Relaxed structures: Pm-3m LaAlO3(110) on F-43m ZnS(110)

1 cell of LaAlO3(110) on 1 of ZnS(110), with [001] along [1-10]; the film is strained by +0.6% and +0.6% in the plane and −0.1% along its normal. The learned potential PET-MAD placed the film on the substrate, for up to three pairs of terminations. DFT then relaxed up to 6 Å on each side of the interface, with the rest of the substrate held and the rest of the film rigid, and the same atoms of each slab alone.

The strained slab of Pm-3m LaAlO3(110) alone (7 Al, 7 La and 21 O atoms), relaxed in r2SCAN+rVV10:
35
Lattice="3.7975 0 0 0 5.3705 0 0 0 32" pbc="T T F"
O 0.001 3.91 6.996
O 1.9 0.311 7.918
La 1.9 2.93 7.925
Al 0.001 0.024 8.067
O 0.001 1.602 9.156
O 0.001 4.339 9.522
O 1.9 2.843 10.649
La 1.9 0.214 10.679
Al 0.001 2.871 10.657
O 0.001 1.466 11.93
O 0.001 4.137 12.076
Al 0.001 0.185 13.335
O 1.9 0.185 13.335
La 1.9 2.871 13.335
O 0.001 1.528 14.667
O 0.001 4.213 14.667
La 1.9 0.185 16
Al 0.001 2.871 16
O 1.9 2.871 16
O 0.001 1.528 17.333
O 0.001 4.213 17.333
Al 0.001 0.185 18.665
O 1.9 0.185 18.665
La 1.9 2.871 18.665
O 0.003 4.141 19.919
O 0.003 1.472 20.054
La 1.898 0.218 21.31
O 1.9 2.847 21.334
Al 0.002 2.87 21.333
O 0.004 4.332 22.474
O 0.003 1.596 22.82
Al 0.002 0.029 23.927
La 1.9 2.947 24.049
O 1.9 0.312 24.086
O 0.001 3.899 25
